Relaxed structures: amorphous W54Pt24Co17B5

A learned potential made each cell by melting and quenching, and DFT then relaxed it at 0 K.

A cell of the glass, with its volume free (5 B, 17 Co, 24 Pt and 54 W atoms), relaxed in r2SCAN:
100
Lattice="11.3666 0 0 0 11.3666 0 0 0 11.3666" pbc="T T T"
W 8.761 10.208 0.112
W 2.625 0.124 0.191
Co 4.834 8.163 0.376
W 1.377 5.026 0.491
Pt 5.156 10.641 0.496
Pt 8.832 7.431 0.726
Co 10.839 9.037 0.804
W 6.245 6.368 0.937
B 3.345 9.361 0.912
Co 8.251 4.803 0.971
B 8.94 0.845 1.239
W 10.223 2.829 1.154
W 4.767 1.761 1.366
W 11.259 0.348 1.546
W 1.957 2.43 1.622
W 7.408 2.619 1.574
Co 10.394 5.41 1.584
W 4.142 4.327 1.77
Co 7.086 0.163 1.928
Pt 6.92 8.904 2.037
W 1.461 9.629 1.983
Pt 0.642 7.16 2.098
W 3.284 7.089 2.224
W 9.385 9.89 2.772
W 4.466 9.532 2.917
Pt 2.525 0.387 3.139
W 1.642 4.641 3.057
Pt 6.524 4.755 3.076
W 8.54 6.628 3.104
W 9.566 4.051 3.441
Co 5.55 7.277 3.414
W 9.027 1.249 3.53
B 10.74 6.044 3.615
W 6.017 2.008 3.744
Pt 0.272 2.278 3.67
W 3.48 2.774 4.118
Co 4.079 5.28 4.126
W 11.337 11.013 4.201
W 7.058 10.844 4.262
Co 1.614 6.671 4.356
W 10.881 8.271 4.389
Pt 2.116 9.279 4.469
Pt 4.52 0.101 4.854
Co 0.152 4.659 4.93
W 8.054 8.44 4.852
Pt 7.783 3.52 5.188
W 6.686 6.098 5.332
W 3.675 7.395 5.265
W 9.543 5.943 5.738
Pt 5.598 8.998 5.688
W 2.016 0.544 5.791
W 5.239 3.931 5.949
W 10.166 2.601 6.03
Co 1.298 2.775 6.039
Pt 9.445 11.32 5.987
W 6.824 1.177 6.243
W 2.561 4.925 6.306
W 0.739 6.956 6.594
W 0.472 9.99 6.707
Pt 9.725 8.483 6.798
W 3.761 2.165 6.972
Co 4.896 6.354 7.003
Pt 3.003 9.326 7.069
Co 0.008 4.558 7.235
W 7.537 10.041 7.32
W 7.264 7.374 7.513
W 4.846 11.099 7.485
W 8.59 4.174 7.609
W 11.3 0.929 7.869
Co 6.432 5.056 8.208
Pt 8.635 1.241 8.304
W 6.263 2.609 8.412
Pt 9.955 6.321 8.441
W 1.773 3.132 8.494
Pt 3.047 7.132 8.496
B 6.63 0.373 8.626
W 4.077 4.498 8.599
Co 9.966 10.296 8.628
Pt 2.368 0.243 8.665
Co 10.5 3.021 8.72
Pt 0.556 8.38 8.896
W 1.163 5.606 9.185
W 5.542 7.051 9.504
Pt 8.43 8.318 9.616
W 6.316 9.764 9.616
W 3.644 9.485 9.718
W 4.67 1.141 9.793
W 7.855 5.747 10.104
B 10.337 8.906 10.226
Pt 8.374 3.112 10.267
W 0.389 10.659 10.405
Pt 10.438 4.646 10.549
Co 9.798 0.891 10.645
Pt 0.757 1.927 10.598
W 7.112 0.894 10.79
Pt 3.192 3.128 10.805
W 5.811 3.867 10.771
Co 11.061 6.992 10.929
W 3.708 5.889 11.015
W 1.975 7.959 11.172

A cell of the glass, with its volume free (5 B, 17 Co, 24 Pt and 54 W atoms), relaxed in r2SCAN:
100
Lattice="11.3717 0 0 0 11.3717 0 0 0 11.3717" pbc="T T T"
Co 1.686 3.153 0.141
W 8.167 4.872 0.118
W 2.151 5.527 0.149
W 1.449 0.645 0.342
W 8.904 2.547 0.429
W 10.917 4.807 0.369
W 2.723 8.105 0.41
Pt 6.88 10.947 0.58
W 4.955 6.498 0.841
W 9.904 0.146 0.893
Pt 4.333 3.824 0.884
W 0.204 9.368 0.899
B 2.367 10.202 1.305
Pt 9.467 7.186 1.442
W 4.616 9.788 1.7
Co 6.79 3.443 1.766
Pt 6.98 8.572 1.818
W 11.16 2.304 2.016
W 0.758 6.968 2.028
W 5.288 1.257 2.156
Pt 8.006 1.24 2.433
W 2.647 2.459 2.374
Co 9.446 4.396 2.364
Pt 7.074 5.891 2.432
W 3.215 5.946 2.678
W 9.04 9.917 2.73
W 0.665 11.157 2.739
Co 3.082 0.087 2.867
Pt 0.839 4.505 2.889
W 2.347 8.892 3.187
Co 11.043 8.713 3.34
W 4.982 7.624 3.458
W 5.077 4.088 3.55
Pt 10.333 6.23 3.96
Pt 7.847 3.624 4.078
W 8.076 7.675 4.153
W 5.134 10.285 4.181
W 9.746 0.761 4.366
Co 10.538 3.32 4.395
W 1.258 1.649 4.576
W 4.287 1.681 4.558
W 6.856 0.998 4.68
W 2.741 4.059 4.761
W 1.563 6.762 4.849
B 0.409 4.866 5.122
Co 4.078 6.068 5.245
Pt 0.339 10.433 5.204
W 6.636 5.687 5.283
Co 3.493 8.602 5.359
Pt 7.898 10.082 5.356
Pt 10.297 8.333 5.692
W 2.825 11.056 5.718
Co 9.18 5.004 5.822
Pt 5.916 8.318 6.007
W 9 2.549 6.153
Pt 6.158 3.094 6.178
W 0.463 3.18 6.66
W 5.303 11.081 6.686
B 1.612 1.219 6.837
W 3.382 2.54 6.916
W 11.078 6.181 7.025
W 8.335 7.356 6.962
Pt 1.51 8.581 7.005
W 9.759 10.829 7.038
Pt 2.226 5.067 7.194
Co 3.652 7.158 7.218
Pt 7.434 0.954 7.446
W 4.844 4.984 7.511
Pt 7.452 5.06 7.747
Co 0.851 10.984 7.667
Co 9.81 4.09 7.985
W 4.146 9.334 8.201
W 7.495 9.732 8.227
Pt 10.272 1.602 8.29
Co 3.377 0.407 8.368
W 10.4 8.588 8.469
Pt 6.164 7.369 8.555
Co 5.274 2.418 8.652
W 1.465 1.789 9.052
W 7.893 2.905 9.185
W 0.54 4.266 9.246
W 1.389 6.783 9.156
B 8.333 7.914 9.157
W 5.564 0.001 9.54
W 3.271 3.919 9.472
W 9.639 6.171 9.52
W 1.711 9.395 9.61
Pt 3.938 6.674 9.722
W 8.416 0.276 9.874
Pt 11.039 10.951 9.928
Pt 5.898 4.719 10.041
B 9.753 3.884 10.054
Co 10.99 2.167 10.697
W 5.455 8.968 10.652
Pt 3.733 1.602 10.751
Co 3.409 10.498 10.758
Co 11.354 7.368 10.902
W 8.971 9.231 10.897
W 7.285 7.128 10.999
W 6.316 2.171 11.12

A cell of the glass, with its volume free (5 B, 17 Co, 24 Pt and 54 W atoms), relaxed in r2SCAN:
100
Lattice="11.3726 0 0 0 11.3726 0 0 0 11.3726" pbc="T T T"
Co 10.672 2.07 0.01
W 0.19 10.162 0.12
B 2.087 11.326 0.29
W 8.02 3.154 0.549
W 0.969 4.243 0.504
Co 5.246 7.414 0.665
W 6.766 0.523 0.803
W 1.012 7.858 0.893
W 9.677 8.203 1.042
Pt 5.187 2.539 1.201
W 8.46 5.714 1.212
W 9.352 0.656 1.478
W 2.534 1.987 1.453
Co 0.522 0.766 1.707
Pt 3.684 4.714 1.787
B 1.884 6.016 1.768
Pt 10.928 5.975 2.064
W 5.213 9.754 2.061
Pt 10.184 3.461 2.209
Pt 7.964 9.727 2.195
W 2.33 10.132 2.163
Pt 6.423 4.427 2.533
W 3.597 7.622 2.596
W 6.629 7.213 2.692
W 10.866 10.052 2.742
Pt 4.121 0.763 3.037
Co 1.024 2.811 3.094
W 8.068 2.381 3.23
W 0.901 7.731 3.602
Pt 6.671 0.217 3.675
W 8.682 5.284 3.763
W 9.524 7.781 3.838
W 10.516 1.223 3.901
Pt 2.389 5.558 3.895
Pt 3.3 3.104 4.151
W 1.586 0.19 4.301
Co 6.624 9.178 4.323
W 4.955 5.351 4.401
B 5.132 7.697 4.427
B 2.09 9.291 4.522
W 4.221 9.971 4.463
Pt 5.869 2.529 4.642
Pt 11.264 5.495 4.645
W 8.847 10.377 4.74
Co 0.041 9.588 5.173
Co 3.21 7.56 5.291
Pt 9.657 3.297 5.418
W 7.187 7.089 5.398
Co 8.215 1.294 5.533
Pt 1.009 2.566 5.649
Pt 3.663 1.002 5.884
W 7.108 4.378 6.109
Co 10.662 0.291 6.194
W 9.345 5.881 6.268
B 7.443 9.412 6.285
W 2.447 5.262 6.469
W 0.8 7.435 6.491
W 6.137 11.26 6.467
W 5.268 8.789 6.62
Pt 2.623 9.762 6.628
W 4.496 3.508 6.685
Pt 9.305 8.436 6.76
W 5.136 6.235 6.877
Pt 0.026 4.669 7.237
W 1.471 0.65 7.453
Pt 6.833 2.178 7.639
W 8.593 11.242 7.651
W 10.676 2.194 7.809
Pt 0.14 9.637 7.758
Co 8.778 3.942 7.893
Co 7.612 6.712 8.034
Pt 2.116 3.136 8.145
W 2.933 7.601 8.22
Co 6.384 4.615 8.495
W 4.111 1.362 8.595
Co 10.203 6.42 8.554
W 7.254 9.18 8.593
W 4.582 10.064 8.787
W 4.019 4.921 8.896
Co 6.547 0.224 9.414
W 1.34 5.491 9.414
W 5.347 7.308 9.392
W 2.066 10.456 9.407
Pt 10.586 0.105 9.499
W 9.863 8.619 9.564
W 8.551 1.745 9.819
Pt 10.535 3.954 9.836
Co 0.988 7.972 9.765
W 8.22 5.152 9.99
W 5.94 2.703 10.053
W 1.404 1.564 10.265
W 3.323 3.372 10.76
Co 7.668 7.536 10.81
W 8.464 10.381 10.793
Co 10.508 6.431 10.879
Pt 5.933 9.558 10.927
W 4.232 0.375 11.129
W 3.096 6.344 11.103
W 3.231 9.019 11.195
W 5.765 5.045 11.327

A cell of the glass, with its volume free (5 B, 17 Co, 24 Pt and 54 W atoms), relaxed in r2SCAN:
100
Lattice="11.3723 0 0 0 11.3723 0 0 0 11.3723" pbc="T T T"
Pt 3.274 1.251 0.113
Pt 8.707 7.105 0.149
W 1.143 3.886 0.234
Co 5.008 5.147 0.222
W 6.009 8.193 0.175
Pt 1.497 8.129 0.267
B 11.199 0.062 0.523
W 7.905 9.856 0.964
W 11.286 6.256 1.094
W 7.037 1.465 1.167
Co 2.693 5.82 1.194
W 10.12 3.781 1.333
W 3.77 3.355 1.646
Co 6.24 3.824 1.732
W 1.879 10.597 1.671
W 9.604 1.239 1.871
W 0.894 1.764 1.875
W 5.038 10.76 1.919
W 3.551 8.401 2.005
Co 10.554 10.397 2.076
Pt 7.646 5.894 2.397
W 4.963 6.313 2.36
Pt 9.388 8.054 2.544
Pt 1.337 4.342 2.805
W 6.537 8.639 2.976
W 0.533 8.621 3.097
W 8.191 3.3 3.202
B 3.428 4.954 3.224
Pt 7.496 11.193 3.226
Pt 3.228 0.877 3.374
W 5.727 1.842 3.399
W 10.253 5.607 3.451
W 2.095 6.748 3.654
Co 10.73 3.188 3.803
W 0.5 0.191 4.008
Co 3.533 3.256 4.216
W 5.702 4.575 4.161
W 2.752 9.61 4.212
W 9.608 10.008 4.367
Co 1.391 2.39 4.502
B 7.825 5.112 4.545
Pt 9.369 1.323 4.566
W 4.867 7.713 4.829
W 5.199 10.596 4.762
W 8.017 7.38 4.893
B 7.361 9.601 4.872
W 10.697 7.425 5.316
Pt 0.83 5.003 5.469
Pt 3.561 5.486 5.547
Co 0.597 9.606 5.577
W 4.876 1.82 5.805
W 7.463 3.051 5.827
W 7.48 0.329 6.028
W 2.455 0.467 6.043
W 9.506 4.877 5.952
W 10.986 2.601 6.316
W 1.902 7.472 6.3
Co 10.744 0.107 6.446
W 6.673 5.713 6.514
W 2.399 3.06 6.632
Co 4.961 3.903 6.824
Pt 6.418 8.903 6.756
Pt 3.675 9.379 6.785
W 8.992 9.494 6.755
W 5.297 0.028 7.545
Pt 8.811 7.011 7.603
Co 1.327 10.25 7.662
W 4.6 7.007 7.756
Pt 11.187 8.303 7.765
Pt 9.162 1.555 8.004
W 11.165 5.64 7.963
W 2.687 5.366 8.091
W 0.823 1.203 8.261
W 6.559 2.224 8.279
W 8.358 4.374 8.345
Co 7.493 10.945 8.466
W 3.778 2.43 8.694
W 10.35 10.654 8.821
Pt 3.237 11.29 8.93
Pt 0.975 3.597 9.049
W 2.341 8.346 8.997
Pt 5.519 4.763 9.066
W 5.301 9.148 9.192
Co 6.804 6.887 9.353
B 8.877 6.203 9.584
W 8.185 8.957 9.552
Co 10.761 7.274 9.931
Co 1.371 5.99 10.191
Co 10.28 4.9 10.348
Co 3.251 4.197 10.42
Pt 1.153 10.729 10.388
W 3.82 6.873 10.465
W 8.615 0.308 10.569
Pt 8.586 2.901 10.566
Pt 11.052 1.753 10.658
W 5.967 11.165 10.671
Pt 5.575 2.673 10.795
W 7.314 5.006 11.112
W 3.613 9.836 11.076
Pt 10.308 9.407 11.2

A cell of the glass, with its volume free (5 B, 17 Co, 24 Pt and 54 W atoms), relaxed in r2SCAN:
100
Lattice="11.3745 0 0 0 11.3745 0 0 0 11.3745" pbc="T T T"
Co 2.984 5.79 0.211
Pt 4.864 9.606 0.254
W 3.759 3.223 0.375
W 2.307 8.675 0.394
Pt 9.259 10.576 0.562
W 0.546 10.718 0.571
Pt 10.506 1.774 0.671
W 7.814 1.375 0.855
W 10.311 4.527 0.861
Pt 5.405 7.05 0.963
W 4.956 0.88 1.183
W 0.657 6.571 1.193
W 1.948 1.692 1.545
W 7.581 5.618 1.52
Co 9.442 7.07 1.46
Pt 6.25 3.283 1.677
W 6.811 10.532 2.017
W 1.706 4.41 2.228
Pt 2.845 10.547 2.19
Co 8.722 3.189 2.29
W 4.436 4.93 2.311
Co 7.239 8.077 2.409
Pt 3.019 7.149 2.505
Co 4.975 8.901 2.786
W 9.493 9.24 2.761
B 10.747 7.391 2.917
W 0.358 0.132 3.055
Pt 11.155 2.81 3.053
W 9.144 0.666 3.177
W 4.104 2.376 3.201
W 0.907 8.887 3.153
W 9.969 5.364 3.394
W 6.774 1.576 3.673
W 7.285 4.601 3.927
W 5.507 6.824 3.892
Pt 4.728 11.092 4.026
W 0.935 6.42 4.219
W 7.398 9.894 4.441
Pt 1.908 1.866 4.465
Pt 2.82 4.624 4.506
Pt 8.075 7.222 4.537
W 9.183 3.035 4.786
W 3.35 8.48 4.792
Co 10.488 10.31 4.787
Pt 5.211 3.893 5.239
Co 10.858 1.211 5.282
W 1.729 10.583 5.304
W 0.337 4.002 5.45
Co 8.476 0.607 5.694
Co 0.567 8.337 5.734
B 3.328 0.752 5.758
Pt 10.192 6.531 5.831
W 5.573 1.17 6.103
Co 7.335 2.926 6.277
Pt 5.901 7.914 6.284
Pt 3.828 6.188 6.424
Pt 9.252 9.083 6.447
Pt 7.475 5.422 6.546
W 4.419 10.086 6.584
Co 2.726 3.784 6.844
Co 1.122 1.775 6.928
B 3.63 1.807 7.129
Pt 7.021 10.281 7.12
W 1.234 6.024 7.196
B 0.793 9.746 7.203
Pt 9.842 2.563 7.295
W 2.513 8.37 7.414
W 10.616 11.281 7.626
W 5.162 3.306 7.866
W 2.372 11.292 7.905
W 7.471 1.205 8.038
W 9.825 5.311 7.985
W 7.998 7.487 8.223
W 10.95 7.925 8.207
W 0.669 3.696 8.337
W 5.602 6.116 8.327
Pt 4.951 0.354 8.734
W 7.762 3.749 8.832
W 3.109 5.112 9.082
W 5.887 8.895 9.101
W 3.076 2.417 9.212
W 9.039 9.738 9.249
Co 3.491 9.483 9.384
W 0.874 9.883 9.482
Pt 0.611 1.208 9.747
W 9.271 1.112 9.784
Co 1.819 7.447 9.782
Co 10.109 3.453 9.969
W 0.069 5.844 9.994
Co 4.199 7.282 10.12
B 6.549 6.989 10.155
W 8.731 6.032 10.348
W 6.085 2.258 10.354
W 6.879 11.025 10.498
W 5.582 4.896 10.684
Pt 2.98 0.199 10.833
Pt 1.272 3.655 10.973
W 10.702 8.342 11.071
Co 8.022 3.732 11.282
W 7.642 8.506 11.341
